Relaxed structures from a DFT study of N on C's site at the Si core of the basal 30° Shockley partial in SiC (P63mc)

They can include metastable forms and reference structures, such as a clean host or a free molecule. Learned potentials proposed many of the starting structures, and made any amorphous part.

The defect in the perfect supercell (C447NSi448, net moment 1 μB), relaxed in r2SCAN:
896
Lattice="18.6574 -20.1532 -1.5388 18.6574 20.1532 1.5388 0 0 12.3107" pbc="T T T"
Si 17.755 -17.626 0.022
C 17.774 -15.752 -0.011
Si 15.988 -15.117 -0.002
Si 21.322 -15.117 0.003
C 15.994 -13.231 -0.001
C 21.32 -13.231 -0.002
Si 14.215 -12.597 0
Si 19.546 -12.594 0.001
Si 24.877 -12.595 0
C 14.216 -10.703 0
C 19.546 -10.702 0
C 24.877 -10.702 0
Si 10.661 -10.078 0
Si 15.992 -10.077 0
Si 21.323 -10.077 0
Si 26.654 -10.078 0
C 10.662 -8.189 0
C 15.992 -8.19 0
C 21.323 -8.189 0
C 26.653 -8.189 0
Si 7.107 -7.558 0
Si 12.438 -7.558 0
Si 17.769 -7.558 0
Si 23.1 -7.558 0
Si 28.43 -7.558 0
C 7.107 -5.663 0
C 12.438 -5.663 0
C 17.769 -5.663 0
C 23.1 -5.663 0
C 28.43 -5.663 0
Si 5.33 -5.04 0
Si 10.661 -5.04 0
Si 15.992 -5.039 0
Si 21.323 -5.039 0
Si 26.653 -5.04 0
Si 31.983 -5.04 0
C 5.33 -3.151 0
C 10.661 -3.151 0
C 15.992 -3.151 0
C 21.323 -3.151 0
C 26.654 -3.151 0
C 31.985 -3.15 0
Si 3.555 -2.52 0
Si 8.885 -2.52 0
Si 14.215 -2.52 0
Si 19.546 -2.519 0
Si 24.877 -2.519 0
Si 30.207 -2.519 0
C 3.553 -0.624 0.001
C 8.884 -0.625 0
C 14.215 -0.625 0
C 19.546 -0.625 0
C 24.878 -0.625 0
C 30.21 -0.624 0.001
C 35.547 -0.61 0.001
Si 5.334 -0.002 0
Si 10.662 -0.001 0
Si 15.992 -0.001 0
Si 21.323 -0.001 0
Si 26.654 -0.001 0
Si 31.987 0 0.001
C 18.66 -18.268 1.522
Si 20.437 -17.638 1.543
C 15.106 -15.741 1.537
C 20.434 -15.744 1.539
Si 18.66 -15.116 1.541
C 13.328 -13.227 1.539
C 18.657 -13.231 1.537
C 23.987 -13.227 1.538
Si 16.88 -12.597 1.539
Si 22.211 -12.596 1.539
C 11.55 -10.702 1.539
C 16.881 -10.703 1.539
C 22.211 -10.703 1.538
Si 13.327 -10.078 1.539
Si 18.657 -10.077 1.539
Si 23.988 -10.078 1.539
C 7.996 -8.189 1.539
C 13.327 -8.189 1.539
C 18.657 -8.189 1.539
C 23.988 -8.189 1.539
C 29.319 -8.189 1.539
Si 9.773 -7.558 1.539
Si 15.104 -7.558 1.539
Si 20.434 -7.558 1.539
Si 25.765 -7.558 1.539
C 9.772 -5.664 1.539
C 15.103 -5.663 1.539
C 20.434 -5.664 1.538
C 25.765 -5.663 1.539
C 31.096 -5.663 1.539
Si 7.996 -5.04 1.539
Si 13.326 -5.039 1.539
Si 18.657 -5.039 1.539
Si 23.988 -5.039 1.539
Si 29.318 -5.039 1.539
C 7.996 -3.151 1.539
C 13.326 -3.151 1.539
C 18.657 -3.151 1.539
C 23.988 -3.151 1.539
C 29.319 -3.15 1.539
Si 6.219 -2.52 1.539
Si 11.55 -2.52 1.539
Si 16.88 -2.52 1.539
Si 22.211 -2.519 1.539
Si 27.542 -2.52 1.539
Si 32.872 -2.52 1.539
C 0.885 -0.611 1.533
C 6.218 -0.626 1.539
C 11.549 -0.625 1.539
C 16.881 -0.625 1.539
C 22.212 -0.625 1.539
C 27.543 -0.625 1.539
C 32.875 -0.625 1.539
Si 2.668 -0.003 1.541
Si 7.996 -0.001 1.538
Si 13.326 -0.001 1.539
Si 18.658 -0.001 1.539
Si 23.989 -0.001 1.539
Si 29.319 -0.001 1.539
Si 34.647 -0.003 1.541
C 2.648 1.885 1.533
C 7.994 1.887 1.538
C 13.326 1.887 1.539
C 18.657 1.888 1.539
C 23.989 1.888 1.539
C 29.321 1.887 1.539
C 34.664 1.884 1.528
Si 4.439 2.521 1.533
Si 9.772 2.519 1.539
Si 15.103 2.519 1.539
Si 20.434 2.519 1.539
Si 25.765 2.519 1.539
Si 31.095 2.52 1.539
C 4.438 4.413 1.537
C 9.771 4.413 1.538
C 15.103 4.413 1.539
C 20.434 4.413 1.539
C 25.765 4.413 1.539
C 31.096 4.413 1.539
Si 7.995 5.037 1.538
Si 13.326 5.037 1.539
Si 18.657 5.037 1.539
Si 23.988 5.037 1.539
Si 29.318 5.037 1.539
C 7.995 6.926 1.538
C 13.326 6.926 1.539
C 18.657 6.926 1.539
C 23.988 6.926 1.539
C 29.319 6.926 1.539
Si 11.55 7.557 1.539
Si 16.881 7.557 1.539
Si 22.211 7.557 1.539
Si 27.542 7.557 1.539
C 11.55 9.452 1.539
C 16.881 9.452 1.539
C 22.211 9.452 1.539
C 27.542 9.452 1.539
Si 13.327 10.075 1.539
Si 18.658 10.075 1.539
Si 23.988 10.075 1.539
C 13.327 11.964 1.539
C 18.658 11.964 1.539
C 23.988 11.965 1.539
Si 15.104 12.595 1.539
Si 20.434 12.595 1.539
C 15.104 14.491 1.539
C 20.434 14.491 1.538
Si 18.657 15.11 1.538
C 18.657 17.003 1.539
Si 16.883 17.633 1.539
Si 18.659 20.124 1.54
Si 17.765 -17.632 3.074
C 17.769 -15.74 3.076
Si 15.992 -15.115 3.077
Si 21.324 -15.115 3.079
C 15.992 -13.228 3.078
C 21.322 -13.228 3.077
Si 14.215 -12.595 3.078
Si 19.546 -12.596 3.077
Si 24.877 -12.595 3.077
C 14.216 -10.702 3.078
C 19.545 -10.703 3.078
C 24.876 -10.702 3.078
Si 10.661 -10.078 3.078
Si 15.992 -10.077 3.078
Si 21.323 -10.078 3.077
Si 26.654 -10.078 3.078
C 10.661 -8.189 3.078
C 15.992 -8.19 3.078
C 21.323 -8.19 3.077
C 26.654 -8.189 3.078
Si 7.108 -7.558 3.078
Si 12.438 -7.558 3.078
Si 17.769 -7.558 3.078
Si 23.1 -7.558 3.078
Si 28.43 -7.558 3.078
C 7.107 -5.663 3.077
C 12.438 -5.663 3.077
C 17.769 -5.663 3.077
C 23.099 -5.663 3.077
C 28.43 -5.663 3.078
Si 5.331 -5.041 3.078
Si 10.661 -5.04 3.078
Si 15.992 -5.039 3.078
Si 21.323 -5.039 3.078
Si 26.653 -5.039 3.078
Si 31.984 -5.041 3.077
C 5.33 -3.151 3.077
C 10.661 -3.151 3.078
C 15.992 -3.151 3.078
C 21.323 -3.151 3.078
C 26.654 -3.151 3.078
C 31.985 -3.151 3.077
Si 3.555 -2.52 3.078
Si 8.884 -2.52 3.078
Si 14.215 -2.52 3.078
Si 19.546 -2.519 3.078
Si 24.877 -2.519 3.078
Si 30.208 -2.52 3.078
C 3.553 -0.625 3.077
C 8.884 -0.625 3.078
C 14.215 -0.625 3.078
C 19.546 -0.625 3.078
C 24.878 -0.625 3.078
C 30.21 -0.625 3.078
C 35.539 -0.624 3.078
Si 0.001 -0.004 3.082
Si 5.331 -0.002 3.077
Si 10.661 -0.001 3.078
Si 15.992 -0.001 3.078
Si 21.323 -0.001 3.078
Si 26.655 -0.001 3.078
Si 31.986 -0.002 3.079
C 5.324 1.888 3.074
C 10.66 1.887 3.077
C 15.992 1.887 3.078
C 21.323 1.888 3.078
C 26.654 1.888 3.078
C 31.991 1.888 3.075
Si 7.106 2.518 3.076
Si 12.438 2.518 3.078
Si 17.769 2.518 3.078
Si 23.1 2.518 3.078
Si 28.431 2.517 3.078
Si 33.768 2.52 3.079
C 7.105 4.413 3.077
C 12.437 4.413 3.077
C 17.769 4.413 3.078
C 23.1 4.413 3.078
C 28.431 4.413 3.078
Si 5.33 5.038 3.078
Si 10.66 5.037 3.077
Si 15.992 5.037 3.078
Si 21.323 5.037 3.078
Si 26.653 5.037 3.078
Si 31.983 5.038 3.077
C 10.661 6.926 3.077
C 15.992 6.926 3.078
C 21.323 6.926 3.078
C 26.654 6.926 3.078
Si 8.884 7.557 3.078
Si 14.215 7.557 3.078
Si 19.546 7.557 3.078
Si 24.877 7.557 3.078
Si 30.207 7.557 3.078
C 8.884 9.451 3.078
C 14.215 9.452 3.078
C 19.546 9.452 3.078
C 24.877 9.452 3.078
Si 10.662 10.075 3.078
Si 15.992 10.075 3.078
Si 21.323 10.075 3.078
Si 26.654 10.075 3.078
C 15.992 11.965 3.078
C 21.323 11.965 3.078
Si 12.438 12.595 3.078
Si 17.769 12.594 3.078
Si 23.099 12.595 3.078
C 17.769 14.491 3.077
C 23.099 14.491 3.077
Si 15.992 15.114 3.077
Si 21.322 15.114 3.077
C 15.994 17.007 3.077
C 21.321 17.006 3.077
Si 19.545 17.633 3.076
C 18.658 -18.266 4.616
Si 20.436 -17.633 4.616
C 15.105 -15.741 4.616
C 20.433 -15.74 4.616
Si 18.658 -15.115 4.616
C 13.327 -13.228 4.617
C 18.657 -13.227 4.616
C 23.988 -13.227 4.616
Si 16.88 -12.595 4.617
Si 22.211 -12.596 4.616
C 11.55 -10.702 4.617
C 16.881 -10.702 4.617
C 22.211 -10.702 4.617
Si 13.327 -10.077 4.617
Si 18.657 -10.078 4.617
Si 23.988 -10.077 4.617
C 7.996 -8.189 4.617
C 13.327 -8.189 4.617
C 18.657 -8.189 4.617
C 23.988 -8.189 4.616
C 29.319 -8.189 4.617
Si 9.773 -7.558 4.616
Si 15.104 -7.558 4.617
Si 20.434 -7.558 4.616
Si 25.765 -7.558 4.616
C 9.772 -5.663 4.616
C 15.103 -5.664 4.616
C 20.434 -5.664 4.616
C 25.765 -5.664 4.616
C 31.096 -5.663 4.616
Si 7.996 -5.04 4.616
Si 13.326 -5.039 4.616
Si 18.657 -5.039 4.616
Si 23.988 -5.039 4.616
Si 29.319 -5.039 4.617
C 7.995 -3.151 4.616
C 13.326 -3.151 4.617
C 18.658 -3.151 4.617
C 23.988 -3.151 4.617
C 29.32 -3.151 4.617
Si 6.219 -2.52 4.616
Si 11.549 -2.52 4.617
Si 16.88 -2.519 4.617
Si 22.212 -2.52 4.617
Si 27.542 -2.519 4.617
Si 32.872 -2.52 4.617
C 0.888 -0.625 4.617
C 6.218 -0.625 4.616
C 11.549 -0.625 4.617
C 16.881 -0.625 4.617
C 22.212 -0.625 4.617
C 27.544 -0.625 4.617
C 32.874 -0.626 4.617
Si 2.665 0 4.616
Si 7.995 -0.001 4.617
Si 13.326 -0.001 4.617
Si 18.658 -0.001 4.617
Si 23.989 -0.001 4.617
Si 29.32 -0.001 4.617
Si 34.648 -0.002 4.62
C 2.664 1.888 4.616
C 7.993 1.888 4.615
C 13.326 1.887 4.617
C 18.658 1.888 4.617
C 23.989 1.888 4.617
C 29.322 1.888 4.616
C 34.652 1.886 4.616
Si 4.441 2.52 4.617
Si 9.771 2.519 4.616
Si 15.103 2.519 4.617
Si 20.434 2.519 4.617
Si 25.766 2.519 4.617
Si 31.098 2.519 4.616
C 4.441 4.413 4.616
C 9.771 4.413 4.616
C 15.103 4.413 4.616
C 20.434 4.413 4.616
C 25.765 4.413 4.617
C 31.098 4.413 4.616
Si 7.995 5.037 4.616
Si 13.326 5.037 4.616
Si 18.657 5.037 4.616
Si 23.988 5.037 4.616
Si 29.319 5.037 4.617
C 7.995 6.926 4.616
C 13.326 6.926 4.617
C 18.657 6.926 4.617
C 23.988 6.926 4.617
C 29.319 6.926 4.617
Si 11.55 7.557 4.617
Si 16.881 7.557 4.617
Si 22.211 7.557 4.617
Si 27.542 7.557 4.617
C 11.55 9.451 4.617
C 16.881 9.452 4.617
C 22.212 9.452 4.617
C 27.542 9.451 4.617
Si 13.327 10.075 4.617
Si 18.658 10.075 4.617
Si 23.988 10.075 4.617
C 13.327 11.964 4.617
C 18.658 11.964 4.617
C 23.988 11.964 4.616
Si 15.104 12.595 4.616
Si 20.434 12.595 4.617
C 15.104 14.491 4.616
C 20.434 14.491 4.616
Si 18.657 15.114 4.616
C 18.658 17.006 4.615
Si 16.88 17.633 4.618
Si 17.765 -17.632 6.159
C 17.769 -15.741 6.156
Si 15.992 -15.115 6.155
Si 21.324 -15.115 6.153
C 15.992 -13.228 6.155
C 21.322 -13.228 6.156
Si 14.215 -12.595 6.155
Si 19.546 -12.596 6.155
Si 24.877 -12.596 6.155
C 14.215 -10.702 6.156
C 19.545 -10.703 6.156
C 24.876 -10.702 6.155
Si 10.661 -10.078 6.156
Si 15.992 -10.077 6.155
Si 21.323 -10.078 6.156
Si 26.654 -10.078 6.155
C 10.661 -8.189 6.155
C 15.992 -8.19 6.155
C 21.323 -8.19 6.155
C 26.653 -8.189 6.155
Si 7.108 -7.558 6.155
Si 12.438 -7.558 6.155
Si 17.769 -7.558 6.155
Si 23.1 -7.558 6.155
Si 28.43 -7.558 6.155
C 7.107 -5.663 6.155
C 12.438 -5.663 6.155
C 17.769 -5.663 6.155
C 23.1 -5.663 6.155
C 28.43 -5.663 6.155
Si 5.33 -5.04 6.155
Si 10.661 -5.04 6.155
Si 15.992 -5.039 6.155
Si 21.323 -5.039 6.155
Si 26.653 -5.04 6.155
Si 31.984 -5.04 6.155
C 5.33 -3.151 6.155
C 10.661 -3.151 6.155
C 15.992 -3.151 6.155
C 21.323 -3.151 6.155
C 26.654 -3.151 6.155
C 31.985 -3.151 6.156
Si 3.555 -2.519 6.155
Si 8.884 -2.519 6.155
Si 14.215 -2.52 6.155
Si 19.546 -2.519 6.155
Si 24.877 -2.519 6.155
Si 30.207 -2.52 6.156
C 3.553 -0.624 6.156
C 8.883 -0.625 6.155
C 14.215 -0.625 6.155
C 19.546 -0.625 6.155
C 24.878 -0.625 6.156
C 30.209 -0.625 6.156
C 35.54 -0.626 6.156
Si -0.001 -0.002 6.156
Si 5.331 -0.001 6.155
Si 10.661 -0.001 6.155
Si 15.992 -0.001 6.155
Si 21.323 -0.001 6.155
Si 26.655 -0.001 6.156
Si 31.986 -0.001 6.156
C 5.329 1.887 6.155
C 10.66 1.888 6.155
C 15.992 1.887 6.155
C 21.323 1.888 6.155
C 26.655 1.888 6.156
C 31.986 1.888 6.156
Si 7.107 2.517 6.155
Si 12.438 2.518 6.155
Si 17.769 2.518 6.155
Si 23.1 2.518 6.155
Si 28.433 2.518 6.156
Si 33.761 2.516 6.155
C 7.106 4.413 6.155
C 12.437 4.413 6.155
C 17.768 4.413 6.155
C 23.1 4.413 6.155
C 28.432 4.413 6.155
Si 5.331 5.038 6.155
Si 10.66 5.037 6.155
Si 15.992 5.037 6.155
Si 21.323 5.037 6.155
Si 26.654 5.037 6.155
Si 31.984 5.037 6.155
C 10.661 6.926 6.155
C 15.992 6.926 6.155
C 21.323 6.926 6.155
C 26.654 6.926 6.155
Si 8.884 7.557 6.155
Si 14.215 7.557 6.155
Si 19.546 7.557 6.155
Si 24.877 7.557 6.155
Si 30.207 7.557 6.155
C 8.884 9.451 6.155
C 14.215 9.452 6.155
C 19.546 9.452 6.156
C 24.877 9.452 6.155
Si 10.662 10.075 6.155
Si 15.992 10.075 6.155
Si 21.323 10.075 6.155
Si 26.654 10.075 6.156
C 15.992 11.965 6.155
C 21.323 11.964 6.155
Si 12.438 12.595 6.155
Si 17.769 12.595 6.155
Si 23.1 12.595 6.155
C 17.769 14.491 6.155
C 23.099 14.49 6.155
Si 15.992 15.113 6.155
Si 21.323 15.113 6.156
C 15.993 17.003 6.155
C 21.323 17.003 6.155
Si 19.547 17.633 6.156
C 18.66 -18.268 7.711
Si 20.437 -17.638 7.69
C 15.106 -15.741 7.695
C 20.434 -15.744 7.692
Si 18.66 -15.116 7.691
C 13.328 -13.227 7.694
C 18.657 -13.231 7.696
C 23.987 -13.227 7.695
Si 16.88 -12.597 7.694
Si 22.211 -12.597 7.694
C 11.55 -10.702 7.694
C 16.881 -10.703 7.695
C 22.211 -10.703 7.695
Si 13.327 -10.078 7.694
Si 18.657 -10.077 7.694
Si 23.988 -10.078 7.694
C 7.996 -8.189 7.694
C 13.327 -8.189 7.694
C 18.657 -8.189 7.694
C 23.988 -8.189 7.694
C 29.319 -8.189 7.694
Si 9.773 -7.558 7.694
Si 15.104 -7.558 7.694
Si 20.434 -7.558 7.694
Si 25.765 -7.558 7.694
C 9.772 -5.664 7.694
C 15.103 -5.663 7.694
C 20.434 -5.664 7.694
C 25.765 -5.663 7.694
C 31.096 -5.663 7.694
Si 7.996 -5.04 7.694
Si 13.326 -5.039 7.694
Si 18.657 -5.039 7.694
Si 23.988 -5.039 7.694
Si 29.319 -5.04 7.694
C 7.995 -3.151 7.694
C 13.326 -3.151 7.694
C 18.657 -3.151 7.694
C 23.988 -3.151 7.694
C 29.32 -3.151 7.694
Si 6.219 -2.52 7.694
Si 11.55 -2.519 7.694
Si 16.88 -2.52 7.694
Si 22.211 -2.519 7.694
Si 27.542 -2.52 7.694
Si 32.872 -2.52 7.694
C 0.888 -0.625 7.695
C 6.217 -0.625 7.695
C 11.549 -0.625 7.694
C 16.881 -0.625 7.694
C 22.212 -0.625 7.694
C 27.544 -0.625 7.695
C 32.874 -0.626 7.695
Si 2.665 0 7.696
Si 7.995 -0.001 7.694
Si 13.326 -0.001 7.694
Si 18.658 -0.001 7.694
Si 23.989 -0.001 7.694
Si 29.32 -0.001 7.695
Si 34.648 -0.002 7.692
C 2.665 1.888 7.694
C 7.993 1.888 7.695
C 13.326 1.888 7.694
C 18.657 1.888 7.694
C 23.989 1.888 7.694
C 29.322 1.887 7.695
C 34.652 1.886 7.695
Si 4.441 2.52 7.693
Si 9.771 2.519 7.695
Si 15.103 2.519 7.694
Si 20.434 2.519 7.694
Si 25.766 2.519 7.694
Si 31.098 2.519 7.695
C 4.441 4.414 7.694
C 9.771 4.413 7.694
C 15.103 4.413 7.694
C 20.434 4.413 7.694
C 25.765 4.413 7.694
C 31.098 4.413 7.694
Si 7.995 5.037 7.694
Si 13.326 5.037 7.694
Si 18.657 5.037 7.694
Si 23.988 5.037 7.694
Si 29.319 5.037 7.694
C 7.995 6.926 7.694
C 13.326 6.926 7.694
C 18.657 6.926 7.694
C 23.988 6.926 7.694
C 29.319 6.926 7.694
Si 11.55 7.557 7.694
Si 16.881 7.557 7.694
Si 22.211 7.557 7.694
Si 27.542 7.557 7.694
C 11.55 9.452 7.694
C 16.881 9.452 7.694
C 22.211 9.452 7.694
C 27.542 9.451 7.694
Si 13.327 10.075 7.694
Si 18.657 10.075 7.694
Si 23.988 10.075 7.694
C 13.327 11.964 7.694
C 18.658 11.964 7.694
C 23.988 11.964 7.694
Si 15.104 12.595 7.694
Si 20.435 12.595 7.694
C 15.104 14.49 7.694
C 20.434 14.49 7.694
Si 18.658 15.112 7.694
C 18.658 17.002 7.694
Si 16.881 17.633 7.694
Si 17.755 -17.625 9.211
C 17.774 -15.751 9.242
Si 15.988 -15.117 9.234
Si 21.322 -15.117 9.228
C 15.994 -13.231 9.234
C 21.32 -13.231 9.234
Si 14.215 -12.596 9.233
Si 19.547 -12.594 9.232
Si 24.877 -12.595 9.233
C 14.216 -10.703 9.233
C 19.546 -10.702 9.233
C 24.877 -10.702 9.233
Si 10.662 -10.078 9.233
Si 15.992 -10.077 9.233
Si 21.323 -10.077 9.233
Si 26.654 -10.077 9.233
C 10.661 -8.189 9.233
C 15.992 -8.19 9.233
C 21.323 -8.189 9.233
C 26.654 -8.189 9.233
Si 7.108 -7.558 9.233
Si 12.438 -7.558 9.233
Si 17.769 -7.557 9.233
Si 23.1 -7.558 9.233
Si 28.43 -7.558 9.233
C 7.107 -5.663 9.233
C 12.438 -5.663 9.233
C 17.769 -5.663 9.233
C 23.099 -5.663 9.233
C 28.43 -5.663 9.233
Si 5.331 -5.041 9.232
Si 10.661 -5.04 9.233
Si 15.992 -5.039 9.233
Si 21.323 -5.039 9.233
Si 26.653 -5.039 9.233
Si 31.984 -5.041 9.233
C 5.33 -3.151 9.233
C 10.661 -3.151 9.233
C 15.992 -3.151 9.233
C 21.323 -3.151 9.233
C 26.654 -3.151 9.233
C 31.985 -3.151 9.234
Si 3.555 -2.52 9.232
Si 8.884 -2.52 9.233
Si 14.215 -2.519 9.233
Si 19.546 -2.519 9.233
Si 24.877 -2.519 9.233
Si 30.208 -2.52 9.233
C 3.553 -0.624 9.234
C 8.884 -0.625 9.233
C 14.215 -0.625 9.233
C 19.546 -0.625 9.233
C 24.878 -0.625 9.233
C 30.21 -0.625 9.234
C 35.539 -0.624 9.234
Si 0.001 -0.004 9.229
Si 5.331 -0.002 9.234
Si 10.661 -0.001 9.233
Si 15.992 -0.001 9.233
Si 21.323 -0.001 9.233
Si 26.655 -0.001 9.233
Si 31.986 -0.002 9.233
C 5.324 1.888 9.236
C 10.66 1.887 9.233
C 15.992 1.887 9.233
C 21.323 1.888 9.233
C 26.654 1.888 9.233
C 31.991 1.888 9.237
Si 7.106 2.519 9.234
Si 12.438 2.518 9.233
Si 17.769 2.518 9.233
Si 23.1 2.518 9.233
Si 28.431 2.517 9.233
Si 33.769 2.52 9.232
C 7.105 4.413 9.233
C 12.437 4.413 9.233
C 17.769 4.413 9.233
C 23.1 4.413 9.233
C 28.431 4.413 9.233
Si 5.33 5.038 9.232
Si 10.66 5.037 9.233
Si 15.992 5.037 9.233
Si 21.323 5.037 9.233
Si 26.653 5.037 9.233
Si 31.983 5.038 9.233
C 10.661 6.926 9.233
C 15.992 6.926 9.233
C 21.323 6.926 9.233
C 26.654 6.926 9.233
Si 8.884 7.557 9.233
Si 14.215 7.557 9.233
Si 19.546 7.557 9.233
Si 24.877 7.557 9.233
Si 30.207 7.557 9.233
C 8.884 9.451 9.233
C 14.215 9.452 9.233
C 19.546 9.452 9.233
C 24.877 9.451 9.233
Si 10.662 10.075 9.233
Si 15.992 10.075 9.233
Si 21.323 10.075 9.233
Si 26.654 10.075 9.233
C 15.992 11.965 9.233
C 21.323 11.964 9.233
Si 12.438 12.595 9.233
Si 17.769 12.595 9.233
Si 23.1 12.595 9.233
C 17.769 14.491 9.233
C 23.099 14.49 9.233
Si 15.992 15.113 9.233
Si 21.323 15.113 9.232
C 15.993 17.003 9.233
C 21.323 17.003 9.233
Si 19.547 17.633 9.232
N 18.658 -18.269 10.772
Si 20.46 -17.627 10.771
C 20.421 -15.753 10.771
C 15.103 -15.744 10.771
Si 18.657 -15.105 10.771
C 13.328 -13.228 10.772
C 18.657 -13.225 10.772
C 23.987 -13.227 10.772
Si 16.879 -12.594 10.772
Si 22.212 -12.597 10.772
C 11.551 -10.702 10.772
C 16.881 -10.702 10.772
C 22.211 -10.703 10.772
Si 13.327 -10.078 10.772
Si 18.658 -10.077 10.772
Si 23.989 -10.077 10.772
C 7.996 -8.189 10.772
C 13.327 -8.19 10.772
C 18.657 -8.189 10.772
C 23.988 -8.189 10.772
C 29.319 -8.189 10.772
Si 9.773 -7.558 10.772
Si 15.104 -7.558 10.772
Si 20.434 -7.558 10.772
Si 25.765 -7.558 10.772
C 9.772 -5.663 10.772
C 15.103 -5.664 10.772
C 20.434 -5.663 10.772
C 25.765 -5.664 10.772
C 31.096 -5.663 10.772
Si 7.996 -5.04 10.772
Si 13.326 -5.039 10.772
Si 18.657 -5.039 10.772
Si 23.988 -5.039 10.772
Si 29.319 -5.039 10.772
C 7.996 -3.151 10.772
C 13.326 -3.151 10.772
C 18.657 -3.151 10.772
C 23.988 -3.151 10.772
C 29.319 -3.15 10.772
Si 6.219 -2.52 10.771
Si 11.55 -2.52 10.772
Si 16.88 -2.519 10.772
Si 22.211 -2.52 10.772
Si 27.542 -2.519 10.772
Si 32.872 -2.52 10.772
C 0.885 -0.61 10.779
C 6.218 -0.626 10.772
C 11.549 -0.625 10.772
C 16.881 -0.625 10.772
C 22.212 -0.625 10.772
C 27.543 -0.625 10.772
C 32.875 -0.625 10.773
Si 2.668 -0.003 10.77
Si 7.996 -0.001 10.772
Si 13.326 -0.001 10.772
Si 18.658 -0.001 10.772
Si 23.989 -0.001 10.772
Si 29.32 -0.001 10.772
Si 34.647 -0.004 10.771
C 2.649 1.885 10.778
C 7.994 1.887 10.772
C 13.326 1.887 10.772
C 18.658 1.888 10.772
C 23.989 1.888 10.772
C 29.321 1.888 10.772
C 34.664 1.884 10.783
Si 4.439 2.521 10.777
Si 9.772 2.519 10.771
Si 15.103 2.519 10.772
Si 20.434 2.519 10.772
Si 25.765 2.519 10.772
Si 31.095 2.52 10.773
C 4.438 4.413 10.772
C 9.771 4.413 10.772
C 15.103 4.413 10.772
C 20.434 4.413 10.772
C 25.765 4.413 10.772
C 31.096 4.413 10.771
Si 7.995 5.037 10.771
Si 13.326 5.037 10.772
Si 18.657 5.037 10.772
Si 23.988 5.037 10.772
Si 29.318 5.037 10.772
C 7.995 6.926 10.772
C 13.326 6.926 10.772
C 18.657 6.926 10.772
C 23.988 6.926 10.772
C 29.319 6.926 10.772
Si 11.55 7.557 10.772
Si 16.881 7.557 10.772
Si 22.211 7.557 10.772
Si 27.542 7.557 10.772
C 11.55 9.452 10.772
C 16.881 9.452 10.772
C 22.211 9.452 10.772
C 27.542 9.452 10.772
Si 13.327 10.075 10.772
Si 18.658 10.075 10.772
Si 23.988 10.075 10.772
C 13.327 11.964 10.772
C 18.658 11.964 10.772
C 23.988 11.964 10.772
Si 15.104 12.595 10.772
Si 20.434 12.595 10.772
C 15.104 14.491 10.772
C 20.434 14.491 10.772
Si 18.657 15.114 10.772
C 18.658 17.006 10.773
Si 16.88 17.633 10.771
C 5.328 1.886 12.31
C 10.66 1.887 12.311
C 15.992 1.887 12.311
C 21.323 1.888 12.311
C 26.655 1.888 12.311
C 31.986 1.888 12.311
Si 7.108 2.517 12.31
Si 12.438 2.518 12.311
Si 17.769 2.518 12.311
Si 23.1 2.518 12.311
Si 28.432 2.518 12.311
Si 33.757 2.516 12.311
C 7.104 4.412 12.31
C 12.437 4.413 12.31
C 17.768 4.413 12.31
C 23.1 4.413 12.311
C 28.431 4.413 12.311
Si 5.329 5.039 12.31
Si 10.661 5.037 12.31
Si 15.992 5.037 12.31
Si 21.323 5.037 12.311
Si 26.653 5.037 12.311
Si 31.981 5.037 12.311
C 10.661 6.926 12.311
C 15.992 6.926 12.311
C 21.323 6.926 12.311
C 26.654 6.926 12.311
Si 8.884 7.557 12.31
Si 14.215 7.557 12.311
Si 19.546 7.557 12.311
Si 24.877 7.557 12.311
Si 30.207 7.557 12.311
C 8.885 9.451 12.311
C 14.215 9.451 12.311
C 19.546 9.452 12.311
C 24.877 9.452 12.311
Si 10.662 10.075 12.311
Si 15.992 10.075 12.311
Si 21.323 10.075 12.311
Si 26.654 10.075 12.311
C 15.992 11.965 12.311
C 21.323 11.965 12.311
Si 12.438 12.595 12.311
Si 17.769 12.594 12.31
Si 23.099 12.595 12.311
C 17.769 14.491 12.31
C 23.099 14.491 12.31
Si 15.992 15.114 12.311
Si 21.322 15.114 12.311
C 15.994 17.006 12.312
C 21.321 17.007 12.311
Si 19.545 17.633 12.313
